Relaxed structures from a DFT study of B(OiPr)3 adsorbed on bare Cu(111)

They can include metastable forms and reference structures, such as a clean host or a free molecule. Learned potentials proposed many of the starting structures, and made any amorphous part.

A slab (BC9Cu108H21O3), relaxed in r2SCAN+rVV10 with the first 54 atoms held:
142
Lattice="13.0813 0 0 -6.5407 11.3288 0 0 0 30" pbc="T T F"
Cu 2.907 0 5
Cu 7.267 0 5
Cu 11.628 0 5
Cu 0.727 1.259 5
Cu 5.087 1.259 5
Cu 9.448 1.259 5
Cu -1.454 2.518 5
Cu 2.907 2.518 5
Cu 7.267 2.518 5
Cu 0.727 3.776 5
Cu 5.087 3.776 5
Cu 9.448 3.776 5
Cu -1.454 5.035 5
Cu 2.907 5.035 5
Cu 7.267 5.035 5
Cu -3.634 6.294 5
Cu 0.727 6.294 5
Cu 5.087 6.294 5
Cu -1.454 7.553 5
Cu 2.907 7.553 5
Cu 7.267 7.553 5
Cu -3.634 8.811 5
Cu 0.727 8.811 5
Cu 5.087 8.811 5
Cu -5.814 10.07 5
Cu -1.454 10.07 5
Cu 2.907 10.07 5
Cu 1.454 0 7.056
Cu 5.814 0 7.056
Cu 10.174 0 7.056
Cu -0.727 1.259 7.056
Cu 3.634 1.259 7.056
Cu 7.994 1.259 7.056
Cu 1.454 2.518 7.056
Cu 5.814 2.518 7.056
Cu 10.174 2.518 7.056
Cu -0.727 3.776 7.056
Cu 3.634 3.776 7.056
Cu 7.994 3.776 7.056
Cu -2.907 5.035 7.056
Cu 1.454 5.035 7.056
Cu 5.814 5.035 7.056
Cu -0.727 6.294 7.056
Cu 3.634 6.294 7.056
Cu 7.994 6.294 7.056
Cu -2.907 7.553 7.056
Cu 1.454 7.553 7.056
Cu 5.814 7.553 7.056
Cu -5.087 8.811 7.056
Cu -0.727 8.811 7.056
Cu 3.634 8.811 7.056
Cu -2.907 10.07 7.056
Cu 1.454 10.07 7.056
Cu 5.814 10.07 7.056
Cu 2.174 1.246 9.098
Cu 6.533 1.246 9.1
Cu 10.892 1.245 9.098
Cu -0.008 2.506 9.106
Cu 4.355 2.505 9.098
Cu 8.713 2.502 9.098
Cu 2.171 3.762 9.103
Cu 6.533 3.761 9.098
Cu 10.893 3.766 9.103
Cu -0.007 5.022 9.112
Cu 4.354 5.021 9.098
Cu 8.713 5.021 9.099
Cu -2.186 6.28 9.106
Cu 2.172 6.28 9.106
Cu 6.536 6.28 9.096
Cu -0.005 7.539 9.102
Cu 4.354 7.539 9.098
Cu 8.714 7.541 9.098
Cu -2.187 8.8 9.098
Cu 2.172 8.8 9.098
Cu 6.533 8.799 9.093
Cu -4.369 10.06 9.095
Cu -0.008 10.059 9.098
Cu 4.352 10.056 9.095
Cu -2.186 11.317 9.098
Cu 2.171 11.317 9.097
Cu 6.531 11.316 9.098
Cu 0.718 1.233 11.127
Cu 5.078 1.239 11.14
Cu 9.434 1.238 11.141
Cu 2.903 2.495 11.133
Cu 7.255 2.497 11.14
Cu 11.608 2.494 11.135
Cu 5.079 3.755 11.141
Cu 9.431 3.752 11.134
Cu 2.904 5.011 11.135
Cu 7.251 5.013 11.134
Cu 5.081 6.273 11.132
Cu 9.429 6.275 11.128
Cu -1.464 7.542 11.134
Cu 2.9 7.54 11.126
Cu 7.251 7.535 11.133
Cu -3.646 8.797 11.131
Cu 0.715 8.8 11.134
Cu 5.08 8.796 11.133
Cu 7.257 10.046 11.133
Cu -1.464 10.054 11.141
Cu 2.896 10.057 11.134
Cu -3.64 11.306 11.134
Cu 0.716 11.311 11.14
Cu 5.072 11.306 11.132
Cu 0.72 3.757 11.154
Cu -1.466 5.011 11.154
Cu 0.714 6.279 11.153
H 0.984 1.392 13.398
H 9.449 5.997 13.403
H 2.645 7.725 13.409
H -1.197 2.638 13.649
H 2.676 5.208 13.608
H -1.459 7.262 13.633
H -0.212 0.469 14.328
C 0.406 1.369 14.332
O 0.439 3.732 14.281
B 0.008 5.031 14.279
O -1.333 5.306 14.289
O 0.915 6.054 14.279
C -3.36 6.522 14.329
H 4.06 7.138 14.305
C 2.971 7.217 14.327
H -3.827 7.509 14.312
C 2.331 5.852 14.436
C -0.447 2.611 14.459
C -1.857 6.637 14.452
H 1.121 1.31 15.155
H 9.313 5.946 15.162
H 2.674 7.847 15.169
C -1.151 2.663 15.803
H 2.237 4.191 15.825
C 2.664 5.19 15.761
C -1.456 7.239 15.786
H 11.314 1.77 15.927
H -1.79 3.539 15.883
H 3.748 5.112 15.867
H -0.377 7.355 15.861
H -1.919 8.221 15.898
H -0.412 2.682 16.608
H 2.283 5.798 16.586
H -1.807 6.601 16.602

A slab (BC9Cu108H21O3), relaxed in r2SCAN+rVV10 with the first 54 atoms held:
142
Lattice="13.0813 0 0 -6.5407 11.3288 0 0 0 30" pbc="T T F"
Cu 2.907 0 5
Cu 7.267 0 5
Cu 11.628 0 5
Cu 0.727 1.259 5
Cu 5.087 1.259 5
Cu 9.448 1.259 5
Cu -1.454 2.518 5
Cu 2.907 2.518 5
Cu 7.267 2.518 5
Cu 0.727 3.776 5
Cu 5.087 3.776 5
Cu 9.448 3.776 5
Cu -1.454 5.035 5
Cu 2.907 5.035 5
Cu 7.267 5.035 5
Cu -3.634 6.294 5
Cu 0.727 6.294 5
Cu 5.087 6.294 5
Cu -1.454 7.553 5
Cu 2.907 7.553 5
Cu 7.267 7.553 5
Cu -3.634 8.811 5
Cu 0.727 8.811 5
Cu 5.087 8.811 5
Cu -5.814 10.07 5
Cu -1.454 10.07 5
Cu 2.907 10.07 5
Cu 1.454 0 7.056
Cu 5.814 0 7.056
Cu 10.174 0 7.056
Cu -0.727 1.259 7.056
Cu 3.634 1.259 7.056
Cu 7.994 1.259 7.056
Cu 1.454 2.518 7.056
Cu 5.814 2.518 7.056
Cu 10.174 2.518 7.056
Cu -0.727 3.776 7.056
Cu 3.634 3.776 7.056
Cu 7.994 3.776 7.056
Cu -2.907 5.035 7.056
Cu 1.454 5.035 7.056
Cu 5.814 5.035 7.056
Cu -0.727 6.294 7.056
Cu 3.634 6.294 7.056
Cu 7.994 6.294 7.056
Cu -2.907 7.553 7.056
Cu 1.454 7.553 7.056
Cu 5.814 7.553 7.056
Cu -5.087 8.811 7.056
Cu -0.727 8.811 7.056
Cu 3.634 8.811 7.056
Cu -2.907 10.07 7.056
Cu 1.454 10.07 7.056
Cu 5.814 10.07 7.056
Cu 2.172 1.246 9.097
Cu 6.532 1.245 9.099
Cu 10.893 1.246 9.101
Cu -0.008 2.502 9.098
Cu 4.354 2.504 9.099
Cu 8.712 2.504 9.101
Cu 2.174 3.763 9.101
Cu 6.533 3.763 9.098
Cu 10.893 3.762 9.102
Cu -0.006 5.022 9.103
Cu 4.354 5.022 9.1
Cu 8.712 5.023 9.098
Cu -2.188 6.282 9.103
Cu 2.173 6.281 9.101
Cu 6.534 6.28 9.097
Cu -0.005 7.541 9.099
Cu 4.354 7.54 9.099
Cu 8.714 7.54 9.101
Cu -2.187 8.799 9.101
Cu 2.173 8.799 9.097
Cu 6.533 8.799 9.099
Cu -4.368 10.058 9.1
Cu -0.006 10.057 9.097
Cu 4.352 10.056 9.099
Cu -2.188 11.318 9.098
Cu 2.172 11.315 9.1
Cu 6.533 11.316 9.097
Cu 0.717 1.235 11.139
Cu 5.076 1.239 11.143
Cu 9.435 1.238 11.134
Cu 2.898 2.493 11.135
Cu 7.251 2.498 11.137
Cu 11.619 2.499 11.139
Cu 0.714 3.748 11.133
Cu 5.077 3.755 11.139
Cu 9.43 3.762 11.134
Cu -1.464 5.015 11.137
Cu 2.899 5.015 11.134
Cu 7.252 5.016 11.139
Cu 0.713 6.276 11.141
Cu 5.077 6.275 11.136
Cu 9.436 6.272 11.139
Cu -1.456 7.536 11.134
Cu 2.897 7.539 11.133
Cu 7.252 7.532 11.134
Cu -3.646 8.795 11.133
Cu 0.719 8.796 11.138
Cu 5.076 8.792 11.14
Cu -1.461 10.057 11.133
Cu 2.896 10.051 11.139
Cu 7.255 10.051 11.138
Cu -3.644 11.311 11.138
Cu 0.715 11.31 11.14
Cu 5.079 11.306 11.135
H 2.285 5.466 13.443
H 10.201 1.653 13.497
H -3.693 8.043 13.474
H -1.209 7.678 13.607
H 0.691 3.538 13.71
H 9.297 3.996 13.675
H -2.866 9.41 14.248
H 8.619 1.694 14.298
H 3.034 4.102 14.295
C 9.664 1.996 14.39
C 2.258 4.867 14.361
C -3.114 8.351 14.354
C 9.779 3.498 14.535
O -1.899 3.805 14.495
C 0.895 4.235 14.542
B -1.416 5.085 14.475
O -0.065 5.304 14.473
O -2.284 6.142 14.471
C -1.861 7.514 14.485
H 2.485 5.533 15.197
H -3.752 8.222 15.232
H 10.103 1.494 15.256
C -1.093 7.86 15.747
H -0.834 8.921 15.738
H 8.085 3.681 15.84
C 9.134 3.98 15.822
H -0.176 7.28 15.825
H 1.575 2.718 15.901
C 0.803 3.488 15.86
H 9.19 5.063 15.911
H -0.168 3.012 15.978
H -1.715 7.668 16.625
H 9.634 3.523 16.68
H 0.967 4.18 16.69

A slab (BC9Cu108H21O3), relaxed in r2SCAN+rVV10 with the first 54 atoms held:
142
Lattice="13.0813 0 0 -6.5407 11.3288 0 0 0 30" pbc="T T F"
Cu 2.907 0 5
Cu 7.267 0 5
Cu 11.628 0 5
Cu 0.727 1.259 5
Cu 5.087 1.259 5
Cu 9.448 1.259 5
Cu -1.454 2.518 5
Cu 2.907 2.518 5
Cu 7.267 2.518 5
Cu 0.727 3.776 5
Cu 5.087 3.776 5
Cu 9.448 3.776 5
Cu -1.454 5.035 5
Cu 2.907 5.035 5
Cu 7.267 5.035 5
Cu -3.634 6.294 5
Cu 0.727 6.294 5
Cu 5.087 6.294 5
Cu -1.454 7.553 5
Cu 2.907 7.553 5
Cu 7.267 7.553 5
Cu -3.634 8.811 5
Cu 0.727 8.811 5
Cu 5.087 8.811 5
Cu -5.814 10.07 5
Cu -1.454 10.07 5
Cu 2.907 10.07 5
Cu 1.454 0 7.056
Cu 5.814 0 7.056
Cu 10.174 0 7.056
Cu -0.727 1.259 7.056
Cu 3.634 1.259 7.056
Cu 7.994 1.259 7.056
Cu 1.454 2.518 7.056
Cu 5.814 2.518 7.056
Cu 10.174 2.518 7.056
Cu -0.727 3.776 7.056
Cu 3.634 3.776 7.056
Cu 7.994 3.776 7.056
Cu -2.907 5.035 7.056
Cu 1.454 5.035 7.056
Cu 5.814 5.035 7.056
Cu -0.727 6.294 7.056
Cu 3.634 6.294 7.056
Cu 7.994 6.294 7.056
Cu -2.907 7.553 7.056
Cu 1.454 7.553 7.056
Cu 5.814 7.553 7.056
Cu -5.087 8.811 7.056
Cu -0.727 8.811 7.056
Cu 3.634 8.811 7.056
Cu -2.907 10.07 7.056
Cu 1.454 10.07 7.056
Cu 5.814 10.07 7.056
Cu 2.174 1.246 9.091
Cu 6.535 1.245 9.099
Cu 10.892 1.242 9.091
Cu -0.002 2.518 9.121
Cu 4.359 2.506 9.092
Cu 8.714 2.501 9.098
Cu 2.159 3.764 9.121
Cu 6.536 3.761 9.099
Cu 10.894 3.77 9.11
Cu -0.008 5.011 9.139
Cu 4.357 5.02 9.095
Cu 8.711 5.019 9.096
Cu -2.183 6.276 9.11
Cu 2.176 6.281 9.093
Cu 6.534 6.279 9.098
Cu -0.008 7.543 9.092
Cu 4.355 7.537 9.099
Cu 8.712 7.541 9.095
Cu -2.19 8.802 9.097
Cu 2.173 8.798 9.098
Cu 6.532 8.796 9.097
Cu -4.372 10.059 9.094
Cu -0.008 10.059 9.097
Cu 4.35 10.053 9.097
Cu -2.187 11.318 9.096
Cu 2.172 11.314 9.099
Cu 6.526 11.31 9.087
Cu 0.716 1.208 11.096
Cu 5.083 1.237 11.14
Cu 9.431 1.234 11.142
Cu 2.919 2.483 11.113
Cu 7.255 2.496 11.141
Cu 11.593 2.483 11.113
Cu 5.08 3.756 11.139
Cu 9.422 3.752 11.135
Cu 2.916 5.027 11.124
Cu 7.25 5.013 11.139
Cu 0.727 6.302 11.116
Cu 5.082 6.275 11.14
Cu 9.419 6.277 11.122
Cu -1.464 7.545 11.124
Cu 2.902 7.54 11.135
Cu 7.251 7.533 11.139
Cu -3.652 8.795 11.128
Cu 0.718 8.803 11.135
Cu 5.076 8.792 11.139
Cu 7.253 10.042 11.138
Cu -1.464 10.057 11.134
Cu 2.896 10.051 11.141
Cu -3.641 11.301 11.133
Cu 0.717 11.31 11.141
Cu 5.07 11.302 11.134
Cu 0.729 3.76 11.236
Cu -1.481 5.021 11.188
H 0.39 1.67 13.21
O 0.714 3.673 13.429
H -2.182 7.512 13.381
H 2.619 7.194 13.614
H 9.315 5.59 13.745
H 2.778 2.117 13.756
O -1.194 4.987 13.904
C 0.658 2.345 14.042
B 0.149 4.787 14.062
H 2.697 4.809 14.33
H -0.66 7.604 14.3
C -1.715 7.34 14.36
C 2.032 1.97 14.543
C 2.878 6.928 14.644
H -1.408 2.469 14.658
H 3.967 6.912 14.722
H 2.045 0.913 14.819
C 9.722 5.475 14.755
O 0.87 5.653 14.812
C -1.908 5.899 14.781
H 9.611 4.43 15.047
C 2.299 5.577 15.003
C -0.43 2.251 15.088
H -2.206 8.008 15.072
H 2.485 7.703 15.306
H 2.32 2.562 15.413
H 9.132 6.096 15.432
H -0.445 1.236 15.491
H -1.492 5.761 15.786
H -0.246 2.939 15.92
C 2.565 5.21 16.449
H 3.638 5.108 16.621
H 2.083 4.269 16.716
H 2.18 5.99 17.109

A slab (BC9Cu108H21O3), relaxed in r2SCAN+rVV10 with the first 54 atoms held:
142
Lattice="13.0813 0 0 -6.5407 11.3288 0 0 0 30" pbc="T T F"
Cu 2.907 0 5
Cu 7.267 0 5
Cu 11.628 0 5
Cu 0.727 1.259 5
Cu 5.087 1.259 5
Cu 9.448 1.259 5
Cu -1.454 2.518 5
Cu 2.907 2.518 5
Cu 7.267 2.518 5
Cu 0.727 3.776 5
Cu 5.087 3.776 5
Cu 9.448 3.776 5
Cu -1.454 5.035 5
Cu 2.907 5.035 5
Cu 7.267 5.035 5
Cu -3.634 6.294 5
Cu 0.727 6.294 5
Cu 5.087 6.294 5
Cu -1.454 7.553 5
Cu 2.907 7.553 5
Cu 7.267 7.553 5
Cu -3.634 8.811 5
Cu 0.727 8.811 5
Cu 5.087 8.811 5
Cu -5.814 10.07 5
Cu -1.454 10.07 5
Cu 2.907 10.07 5
Cu 1.454 0 7.056
Cu 5.814 0 7.056
Cu 10.174 0 7.056
Cu -0.727 1.259 7.056
Cu 3.634 1.259 7.056
Cu 7.994 1.259 7.056
Cu 1.454 2.518 7.056
Cu 5.814 2.518 7.056
Cu 10.174 2.518 7.056
Cu -0.727 3.776 7.056
Cu 3.634 3.776 7.056
Cu 7.994 3.776 7.056
Cu -2.907 5.035 7.056
Cu 1.454 5.035 7.056
Cu 5.814 5.035 7.056
Cu -0.727 6.294 7.056
Cu 3.634 6.294 7.056
Cu 7.994 6.294 7.056
Cu -2.907 7.553 7.056
Cu 1.454 7.553 7.056
Cu 5.814 7.553 7.056
Cu -5.087 8.811 7.056
Cu -0.727 8.811 7.056
Cu 3.634 8.811 7.056
Cu -2.907 10.07 7.056
Cu 1.454 10.07 7.056
Cu 5.814 10.07 7.056
Cu 2.172 1.245 9.1
Cu 6.533 1.245 9.094
Cu 10.894 1.244 9.1
Cu -0.007 2.504 9.1
Cu 4.354 2.505 9.099
Cu 8.713 2.502 9.099
Cu 2.174 3.764 9.103
Cu 6.535 3.764 9.097
Cu 10.893 3.761 9.103
Cu -0.008 5.022 9.099
Cu 4.353 5.023 9.101
Cu 8.713 5.021 9.1
Cu -2.188 6.28 9.1
Cu 2.172 6.281 9.1
Cu 6.532 6.282 9.098
Cu -0.009 7.54 9.102
Cu 4.355 7.539 9.098
Cu 8.712 7.541 9.098
Cu -2.189 8.797 9.101
Cu 2.173 8.798 9.1
Cu 6.533 8.798 9.1
Cu -4.37 10.055 9.098
Cu -0.009 10.057 9.099
Cu 4.354 10.056 9.098
Cu -2.189 11.316 9.097
Cu 2.172 11.314 9.096
Cu 6.532 11.313 9.098
Cu 0.711 1.234 11.133
Cu 5.079 1.235 11.132
Cu 9.436 1.234 11.134
Cu 2.899 2.495 11.132
Cu 7.252 2.496 11.132
Cu 11.618 2.493 11.14
Cu 0.713 3.758 11.135
Cu 5.08 3.758 11.133
Cu 9.432 3.754 11.132
Cu -1.464 5.015 11.136
Cu 2.898 5.019 11.14
Cu 7.253 5.018 11.134
Cu 0.714 6.272 11.136
Cu 5.077 6.275 11.142
Cu 9.434 6.278 11.133
Cu -1.47 7.533 11.14
Cu 2.9 7.532 11.134
Cu 7.255 7.533 11.141
Cu -3.648 8.791 11.141
Cu 0.715 8.796 11.132
Cu 5.076 8.791 11.141
Cu 7.255 10.049 11.14
Cu -1.469 10.052 11.134
Cu 2.9 10.051 11.134
Cu -3.647 11.303 11.133
Cu 0.717 11.312 11.133
Cu 5.076 11.306 11.141
H 2.975 2.8 13.418
H 9.664 3.54 13.435
H 0.406 8.712 13.432
H 0.516 2.431 13.801
H -2.506 5.855 13.808
H 1.967 6.774 13.798
H 2.664 1.321 14.35
C 2.591 2.41 14.371
C 9.524 4.068 14.388
O 1.154 4.287 14.449
H 8.544 4.549 14.372
B -0.004 5.016 14.448
O 0.045 6.383 14.45
C 0.937 8.571 14.383
H 1.84 9.185 14.364
O -1.214 4.377 14.454
C 1.162 2.854 14.586
C -2.458 5.086 14.595
C 1.278 7.112 14.588
H 3.237 2.796 15.164
H 9.542 3.318 15.182
H 0.279 8.927 15.179
C 1.907 6.874 15.948
H 0.695 1.345 16.043
C 0.648 2.432 15.95
C -2.561 5.745 15.959
H 2.821 7.464 16.042
H -0.384 2.746 16.096
H 2.158 5.824 16.087
H -3.526 6.245 16.056
H -1.773 6.484 16.098
H 1.271 2.87 16.734
H -2.486 4.989 16.744
H 1.217 7.184 16.736

A slab (BC9Cu108H21O3), relaxed in rev-vdW-DF2 with the first 54 atoms held:
142
Lattice="13.2553 0 0 -6.6277 11.4794 0 0 0 30.399" pbc="T T F"
Cu 2.946 0 5.066
Cu 7.364 0 5.066
Cu 11.783 0 5.066
Cu 0.737 1.276 5.066
Cu 5.155 1.276 5.066
Cu 9.574 1.276 5.066
Cu -1.473 2.551 5.066
Cu 2.946 2.551 5.066
Cu 7.364 2.551 5.066
Cu 0.737 3.826 5.066
Cu 5.155 3.826 5.066
Cu 9.574 3.826 5.066
Cu -1.473 5.102 5.066
Cu 2.946 5.102 5.066
Cu 7.364 5.102 5.066
Cu -3.682 6.378 5.066
Cu 0.737 6.378 5.066
Cu 5.155 6.378 5.066
Cu -1.473 7.654 5.066
Cu 2.946 7.654 5.066
Cu 7.364 7.654 5.066
Cu -3.682 8.928 5.066
Cu 0.737 8.928 5.066
Cu 5.155 8.928 5.066
Cu -5.891 10.204 5.066
Cu -1.473 10.204 5.066
Cu 2.946 10.204 5.066
Cu 1.473 0 7.15
Cu 5.891 0 7.15
Cu 10.309 0 7.15
Cu -0.737 1.276 7.15
Cu 3.682 1.276 7.15
Cu 8.1 1.276 7.15
Cu 1.473 2.551 7.15
Cu 5.891 2.551 7.15
Cu 10.309 2.551 7.15
Cu -0.737 3.826 7.15
Cu 3.682 3.826 7.15
Cu 8.1 3.826 7.15
Cu -2.946 5.102 7.15
Cu 1.473 5.102 7.15
Cu 5.891 5.102 7.15
Cu -0.737 6.378 7.15
Cu 3.682 6.378 7.15
Cu 8.1 6.378 7.15
Cu -2.946 7.654 7.15
Cu 1.473 7.654 7.15
Cu 5.891 7.654 7.15
Cu -5.155 8.928 7.15
Cu -0.737 8.928 7.15
Cu 3.682 8.928 7.15
Cu -2.946 10.204 7.15
Cu 1.473 10.204 7.15
Cu 5.891 10.204 7.15
Cu 2.201 1.258 9.218
Cu 6.618 1.258 9.22
Cu 11.035 1.258 9.218
Cu -0.011 2.536 9.223
Cu 4.41 2.534 9.219
Cu 8.826 2.532 9.219
Cu 2.198 3.808 9.221
Cu 6.618 3.808 9.218
Cu 11.036 3.811 9.221
Cu -0.01 5.085 9.226
Cu 4.41 5.084 9.218
Cu 8.827 5.083 9.218
Cu -2.217 6.36 9.222
Cu 2.199 6.359 9.222
Cu 6.62 6.36 9.216
Cu -0.007 7.636 9.22
Cu 4.41 7.635 9.217
Cu 8.828 7.637 9.217
Cu -2.218 8.913 9.218
Cu 2.199 8.913 9.218
Cu 6.618 8.911 9.214
Cu -4.429 10.189 9.216
Cu -0.01 10.188 9.219
Cu 4.407 10.186 9.216
Cu -2.217 11.463 9.218
Cu 2.199 11.464 9.218
Cu 6.617 11.462 9.217
Cu 0.724 1.246 11.275
Cu 5.141 1.249 11.29
Cu 9.557 1.249 11.292
Cu 2.936 2.523 11.286
Cu 7.349 2.524 11.29
Cu 11.761 2.524 11.285
Cu 0.725 3.802 11.297
Cu 5.142 3.799 11.291
Cu 9.555 3.797 11.286
Cu -1.487 5.073 11.297
Cu 2.936 5.071 11.285
Cu 7.346 5.074 11.286
Cu 5.144 6.35 11.282
Cu 0.72 6.353 11.297
Cu 9.555 6.351 11.275
Cu -1.485 7.633 11.284
Cu 2.933 7.631 11.274
Cu 7.346 7.628 11.284
Cu -3.697 8.906 11.282
Cu 0.721 8.907 11.287
Cu 5.143 8.905 11.284
Cu -1.487 10.179 11.291
Cu 2.931 10.182 11.285
Cu 7.35 10.175 11.284
Cu -3.694 11.451 11.285
Cu 0.722 11.454 11.29
Cu 5.137 11.451 11.283
H 0.91 1.442 13.663
H 9.65 6.131 13.669
H 2.714 7.717 13.668
H -1.233 2.745 13.932
H 2.668 5.206 13.908
H -1.406 7.343 13.912
H 12.946 0.518 14.585
C 0.332 1.411 14.605
O 0.418 3.783 14.647
B 0.012 5.097 14.644
O 0.948 6.106 14.646
C -3.341 6.661 14.601
H 4.136 7.115 14.565
C 3.041 7.222 14.599
H -3.794 7.663 14.568
O -1.329 5.403 14.651
C 2.37 5.869 14.749
C -0.499 2.672 14.763
C -1.833 6.754 14.752
H 1.051 1.318 15.433
H 9.477 6.098 15.44
H 2.772 7.881 15.44
C -1.239 2.691 16.094
H 3.829 5.084 16.131
C 2.737 5.205 16.069
C -1.442 7.403 16.073
H -1.879 8.411 16.134
H 11.363 1.809 16.167
H -1.857 3.591 16.194
H 2.272 4.216 16.162
H -0.353 7.492 16.166
H -0.518 2.654 16.926
H 2.413 5.836 16.911
H -1.829 6.808 16.915

A slab (BC9Cu108H21O3), relaxed in vdW-DF2 with the first 54 atoms held:
142
Lattice="13.7917 0 0 -6.8958 11.9439 0 0 0 31.629" pbc="T T F"
Cu 3.065 0 5.271
Cu 7.662 0 5.271
Cu 12.259 0 5.271
Cu 0.766 1.327 5.271
Cu 5.363 1.327 5.271
Cu 9.961 1.327 5.271
Cu -1.533 2.655 5.271
Cu 3.065 2.655 5.271
Cu 7.662 2.655 5.271
Cu 0.767 3.981 5.271
Cu 5.363 3.981 5.271
Cu 9.961 3.981 5.271
Cu -1.533 5.308 5.271
Cu 3.065 5.308 5.271
Cu 7.662 5.308 5.271
Cu -3.831 6.636 5.271
Cu 0.766 6.636 5.271
Cu 5.363 6.636 5.271
Cu -1.533 7.963 5.271
Cu 3.065 7.963 5.271
Cu 7.662 7.963 5.271
Cu -3.831 9.289 5.271
Cu 0.767 9.289 5.271
Cu 5.363 9.289 5.271
Cu -6.13 10.617 5.271
Cu -1.533 10.617 5.271
Cu 3.065 10.617 5.271
Cu 1.533 0 7.439
Cu 6.13 0 7.439
Cu 10.726 0 7.439
Cu -0.766 1.327 7.439
Cu 3.831 1.327 7.439
Cu 8.428 1.327 7.439
Cu 1.533 2.655 7.439
Cu 6.13 2.655 7.439
Cu 10.726 2.655 7.439
Cu -0.766 3.981 7.439
Cu 3.831 3.981 7.439
Cu 8.428 3.981 7.439
Cu -3.065 5.308 7.439
Cu 1.533 5.308 7.439
Cu 6.13 5.308 7.439
Cu -0.767 6.636 7.439
Cu 3.831 6.636 7.439
Cu 8.428 6.636 7.439
Cu -3.065 7.963 7.439
Cu 1.533 7.963 7.439
Cu 6.13 7.963 7.439
Cu -5.363 9.289 7.439
Cu -0.767 9.289 7.439
Cu 3.831 9.289 7.439
Cu -3.065 10.617 7.439
Cu 1.533 10.617 7.439
Cu 6.13 10.617 7.439
Cu 2.284 1.299 9.588
Cu 6.879 1.298 9.591
Cu 11.475 1.298 9.588
Cu -0.018 2.627 9.59
Cu 4.583 2.626 9.589
Cu 9.177 2.624 9.589
Cu 2.281 3.951 9.589
Cu 6.879 3.952 9.589
Cu 11.475 3.955 9.589
Cu -0.016 5.28 9.591
Cu 4.582 5.279 9.588
Cu 9.177 5.278 9.588
Cu -2.313 6.608 9.59
Cu 2.282 6.605 9.59
Cu 6.881 6.607 9.587
Cu -0.014 7.935 9.589
Cu 4.582 7.933 9.588
Cu 9.178 7.936 9.588
Cu -2.315 9.263 9.588
Cu 2.281 9.263 9.588
Cu 6.879 9.261 9.587
Cu -4.614 10.59 9.587
Cu -0.017 10.59 9.589
Cu 4.58 10.587 9.587
Cu -2.314 11.916 9.589
Cu 2.281 11.916 9.59
Cu 6.878 11.914 9.587
Cu 0.743 1.283 11.733
Cu 3.043 2.61 11.748
Cu 12.228 2.612 11.744
Cu 9.934 3.936 11.748
Cu 3.042 5.259 11.744
Cu 7.635 5.265 11.748
Cu 5.341 6.591 11.746
Cu 9.934 6.592 11.733
Cu -1.553 7.925 11.745
Cu 3.04 7.921 11.734
Cu 7.635 7.921 11.747
Cu -3.855 9.249 11.746
Cu 0.741 9.25 11.748
Cu 5.34 9.248 11.748
Cu 3.04 10.576 11.749
Cu 7.638 10.572 11.747
Cu -3.854 11.9 11.749
Cu 5.336 11.9 11.745
Cu 5.339 1.284 11.752
Cu 9.935 1.284 11.754
Cu 7.637 2.611 11.751
Cu 0.743 3.941 11.752
Cu 5.339 3.938 11.753
Cu -1.555 5.263 11.752
Cu 0.738 6.592 11.751
Cu -1.557 10.575 11.753
Cu 0.742 11.901 11.752
H 0.744 1.585 14.359
H -3.588 6.394 14.358
H 2.727 7.752 14.36
H -1.345 2.93 14.764
H 2.614 5.268 14.752
H -1.379 7.527 14.772
H 13.344 0.648 15.277
C 0.209 1.521 15.311
C -3.378 6.886 15.312
H 4.14 7.186 15.268
C 3.056 7.316 15.307
H -3.805 7.892 15.281
O 0.351 3.912 15.482
B -0.037 5.239 15.482
O -1.38 5.566 15.485
O 0.918 6.239 15.483
C -0.603 2.794 15.561
C 2.363 5.974 15.554
C -1.871 6.951 15.565
H 0.947 1.378 16.105
H 9.919 6.318 16.104
H 2.814 8.021 16.107
C -1.308 2.766 16.924
C 2.747 5.37 16.912
C -1.545 7.571 16.931
H 11.813 1.904 16.974
H 3.829 5.221 16.956
H -1.953 8.584 16.984
H -1.894 3.669 17.081
H 2.259 4.409 17.066
H -0.469 7.625 17.091
H -0.57 2.673 17.726
H 2.461 6.051 17.719
H -1.996 6.977 17.731

The free adsorbate (BC9H21O3), relaxed in rev-vdW-DF2:
34
BC9H21O3
B 0.004 -0.182 -0.259
C -1.047 2.799 -0.571
C -1.178 1.586 -1.481
C -2.472 1.587 -2.276
O -1.175 0.383 -0.681
H -1.886 2.83 0.141
H -1.058 3.728 -1.16
H -0.105 2.759 -0.007
H -0.315 1.55 -2.167
H -2.527 2.474 -2.922
H -2.539 0.69 -2.908
H -3.336 1.596 -1.596
C 2.767 0.353 1.213
C 2.455 -0.187 -0.176
C 3.512 0.184 -1.201
O 1.205 0.369 -0.636
H 1.978 0.072 1.923
H 3.722 -0.051 1.58
H 2.844 1.451 1.182
H 2.351 -1.285 -0.124
H 4.49 -0.227 -0.914
H 3.246 -0.208 -2.192
H 3.602 1.278 -1.274
C -1.007 -3.359 1.23
C -1.267 -1.886 0.965
C -1.762 -1.145 2.199
O -0.018 -1.308 0.528
H -0.252 -3.474 2.022
H -1.93 -3.862 1.553
H -0.636 -3.857 0.324
H -2.005 -1.775 0.153
H -1.02 -1.221 3.008
H -1.931 -0.084 1.971
H -2.71 -1.577 2.555

The free adsorbate (BC9H21O3), relaxed in vdW-DF2:
34
BC9H21O3
B 0.004 -0.179 -0.254
C -1.059 2.842 -0.592
C -1.189 1.615 -1.502
C -2.495 1.599 -2.299
O -1.177 0.397 -0.681
H -1.887 2.873 0.12
H -1.079 3.76 -1.186
H -0.119 2.812 -0.039
H -0.336 1.574 -2.184
H -2.556 2.477 -2.946
H -2.555 0.705 -2.921
H -3.353 1.606 -1.622
C 2.813 0.341 1.23
C 2.492 -0.194 -0.171
C 3.543 0.193 -1.213
O 1.215 0.371 -0.627
H 2.038 0.05 1.94
H 3.768 -0.059 1.58
H 2.882 1.432 1.21
H 2.388 -1.282 -0.131
H 4.519 -0.216 -0.938
H 3.27 -0.195 -2.196
H 3.629 1.28 -1.282
C -1.015 -3.389 1.243
C -1.293 -1.908 0.983
C -1.796 -1.166 2.227
O -0.026 -1.309 0.539
H -0.263 -3.503 2.027
H -1.929 -3.897 1.562
H -0.647 -3.876 0.338
H -2.021 -1.801 0.174
H -1.058 -1.233 3.03
H -1.976 -0.114 2.001
H -2.733 -1.606 2.579
